Relaxed structures: P63/mmc BN(0001) on R-3m Ca2PI(0001)

6 cells of BN(0001) on 2 of Ca2PI(0001), with [1-100] along [11-20]; the film is strained by −1.0% and −1.0% in the plane and −0.4% along its normal. The learned potential PET-MAD placed the film on the substrate, for up to three pairs of terminations. DFT then relaxed up to 6 Å on each side of the interface, with the rest of the substrate held and the rest of the film rigid, and the same atoms of each slab alone.

The interface (36 B, 12 Ca, 6 I, 36 N and 6 P atoms), relaxed in r2SCAN+rVV10:
96
Lattice="-2.1445 3.7144 0 -6.4335 -3.7144 0 0 0 56" pbc="T T F"
I -2.27 1.164 7.148
Ca -2.283 3.631 9.195
Ca -4.184 0.055 9.373
P -6.433 -1.239 10.58
P -4.295 2.469 10.816
Ca -6.489 1.204 12.057
Ca -2.096 1.263 12.136
I -4.289 0 14.37
I 0 0 14.37
Ca -6.434 -1.238 16.653
Ca -2.145 -1.238 16.653
P -4.289 -2.476 18.06
P -2.145 1.238 18.06
Ca -4.289 0 19.467
Ca 0 0 19.467
I -6.434 -1.238 21.75
I -2.145 -1.238 21.75
Ca -2.188 1.218 23.985
Ca -4.243 -2.445 24.057
P -6.427 -3.706 25.302
P -4.294 0.003 25.532
Ca -6.536 -1.292 26.728
Ca -2.015 -1.157 26.904
I -2.016 1.319 28.939
N -6.342 -1.229 32.347
B -4.912 -1.228 32.335
N -4.196 0.01 32.342
N -6.34 1.248 32.318
B -4.909 1.249 32.348
B -7.057 -2.467 32.401
N -8.485 0.01 32.389
B -7.057 0.009 32.351
B -2.765 0.011 32.398
N -4.196 2.486 32.384
B -2.765 2.485 32.416
N -2.052 1.248 32.46
N -7.081 -2.444 35.671
B -6.366 -1.206 35.665
N -4.936 -1.206 35.661
B -8.51 0.032 35.669
N -7.081 0.032 35.664
B -4.222 0.032 35.664
N -2.792 0.032 35.669
B -6.366 1.27 35.662
N -4.936 1.27 35.663
B -2.077 1.27 35.67
B -4.221 2.509 35.668
N -2.792 2.509 35.672
B -7.091 -2.446 38.903
N -6.376 -1.207 38.903
B -4.947 -1.207 38.903
N -8.521 0.031 38.903
B -7.091 0.031 38.903
N -4.232 0.031 38.903
B -2.802 0.031 38.903
N -6.376 1.269 38.903
B -4.947 1.269 38.903
N -2.087 1.269 38.903
N -4.232 2.507 38.903
B -2.802 2.507 38.903
N -7.091 -2.446 42.126
B -6.376 -1.207 42.126
N -4.947 -1.207 42.126
B -8.521 0.031 42.126
N -7.091 0.031 42.126
B -4.232 0.031 42.126
N -2.802 0.031 42.126
B -6.376 1.269 42.126
N -4.947 1.269 42.126
B -2.087 1.269 42.126
B -4.232 2.507 42.126
N -2.802 2.507 42.126
B -7.092 -2.463 45.467
N -6.377 -1.225 45.469
B -4.947 -1.225 45.467
N -8.522 0.013 45.469
B -7.092 0.013 45.467
N -4.233 0.013 45.469
B -2.803 0.013 45.467
N -6.377 1.251 45.469
B -4.947 1.251 45.467
N -2.088 1.251 45.469
N -4.233 2.489 45.469
B -2.803 2.489 45.467
N -7.084 -2.448 48.761
B -6.369 -1.21 48.764
N -4.94 -1.21 48.761
B -8.514 0.028 48.764
N -7.084 0.028 48.761
B -4.225 0.028 48.764
N -2.795 0.028 48.761
B -6.369 1.266 48.764
N -4.94 1.266 48.761
B -2.08 1.266 48.764
B -4.225 2.505 48.764
N -2.795 2.505 48.761

The strained slab of P63/mmc BN(0001) alone (36 B and 36 N atoms), relaxed in r2SCAN+rVV10:
72
Lattice="-2.1445 3.7144 0 -6.4335 -3.7144 0 0 0 30.24" pbc="T T F"
B -7.081 -2.443 6.868
N -6.366 -1.205 6.869
B -4.936 -1.205 6.867
N -8.511 0.033 6.869
B -7.08 0.033 6.868
N -4.222 0.033 6.869
B -2.792 0.033 6.868
N -6.366 1.271 6.869
B -4.936 1.271 6.867
N -2.077 1.271 6.869
N -4.222 2.509 6.869
B -2.792 2.509 6.867
B -6.378 -3.677 10.179
N -7.093 -2.439 10.179
B -4.234 -2.439 10.178
B -6.379 -1.2 10.179
N -4.949 -1.2 10.178
B -2.089 -1.201 10.18
N -7.094 0.037 10.178
B -4.234 0.038 10.179
N -2.804 0.037 10.179
N -4.949 1.275 10.179
B -2.09 1.276 10.18
N -2.804 2.514 10.18
N -6.378 -3.671 13.512
B -7.093 -2.433 13.512
N -4.234 -2.433 13.512
N -6.378 -1.195 13.512
B -4.949 -1.195 13.512
N -2.089 -1.195 13.512
B -7.093 0.043 13.512
N -4.234 0.043 13.512
B -2.804 0.043 13.512
B -4.949 1.281 13.512
N -2.089 1.281 13.512
B -2.804 2.519 13.512
B -6.378 -3.671 16.735
N -7.093 -2.433 16.735
B -4.234 -2.433 16.735
B -6.378 -1.195 16.735
N -4.949 -1.195 16.735
B -2.089 -1.195 16.735
N -7.093 0.043 16.735
B -4.234 0.043 16.735
N -2.804 0.043 16.735
N -4.949 1.281 16.735
B -2.089 1.281 16.735
N -2.804 2.519 16.735
B -7.094 -2.451 20.076
N -6.379 -1.213 20.078
B -4.949 -1.213 20.076
N -8.524 0.025 20.078
B -7.094 0.025 20.076
N -4.235 0.025 20.078
B -2.805 0.025 20.076
N -6.379 1.263 20.078
B -4.949 1.263 20.076
N -2.09 1.263 20.078
N -4.235 2.502 20.078
B -2.805 2.502 20.076
B -6.371 -3.674 23.373
N -7.086 -2.436 23.37
B -4.227 -2.436 23.373
B -6.371 -1.197 23.373
N -4.942 -1.197 23.37
B -2.082 -1.197 23.373
N -7.086 0.041 23.37
B -4.227 0.041 23.373
N -2.797 0.041 23.37
N -4.942 1.279 23.37
B -2.082 1.279 23.373
N -2.797 2.517 23.37
